Relaxed point defects in CuInHgTe3 (C2221)

Each is one defect in a periodic cell, named by the atoms that it adds and removes. Nearby atoms may have rearranged, and its site needn't be the most stable one. Unless it was free, the lattice is the bulk crystal's, which may come from another functional.

Te in place of one Cu atom (Cu7Hg8In8Te25, charge +2, atomic moments summing to 0.6 μB), relaxed in r2SCAN+rVV10:
48
Lattice="9.5251 -3.1412 -6.2896 9.5251 -3.1412 6.2896 -9.5251 -9.4236 0" pbc="T T T"
Te 6.527 -7.91 -4.564
Te 9.493 -4.527 -4.645
Te 3.344 -10.897 -4.439
Cu 8.037 -9.42 -3.16
Hg 4.727 -6.294 -3.12
In 11.043 -6.311 -3.111
Cu 8.018 -3.11 -3.116
In 1.483 -9.333 -3.006
Hg 4.907 -12.792 -2.822
Te 3.34 -1.814 -1.759
Te 6.502 -10.821 -1.668
Te -3.053 -7.722 -1.699
Te 6.495 -4.606 -1.716
Te 9.491 -8.075 -1.561
Te -0.045 -4.902 -1.559
Te -0.032 -11.181 -1.545
Te 3.041 -7.692 -1.384
Te 12.5 -4.665 -1.383
Te -7.523 -9 -0.435
Cu 1.463 -12.568 -0.003
Cu 10.991 -9.452 -0.025
In -1.584 -9.407 -0.01
Hg 4.764 -9.394 0.042
In 7.924 -6.319 -0.02
Hg 14.28 -6.339 0.028
Hg -4.668 -6.179 -0.012
Cu 1.458 -6.246 -0.008
In -1.555 -3.107 -0.003
In 7.928 -12.466 0.08
Hg 4.826 -3.389 0.196
Te 3.022 -11.139 1.408
Te 12.552 -8.047 1.413
Te -0.035 -7.628 1.523
Te 2.968 -4.897 1.528
Te 9.507 -4.555 1.518
Te 6.52 -14.284 1.633
Te 9.541 -10.773 1.604
Te -3.069 -11.104 1.66
Te 6.471 -7.96 1.717
Hg 4.869 -12.478 3.001
In 1.587 -9.363 3.004
In 10.966 -6.41 3.027
Cu 7.911 -3.279 3.02
Cu 8.016 -9.415 3.151
Hg 4.72 -6.357 3.223
Te -0.289 -11 4.417
Te 6.449 -4.62 4.593
Te 2.974 -7.813 4.859
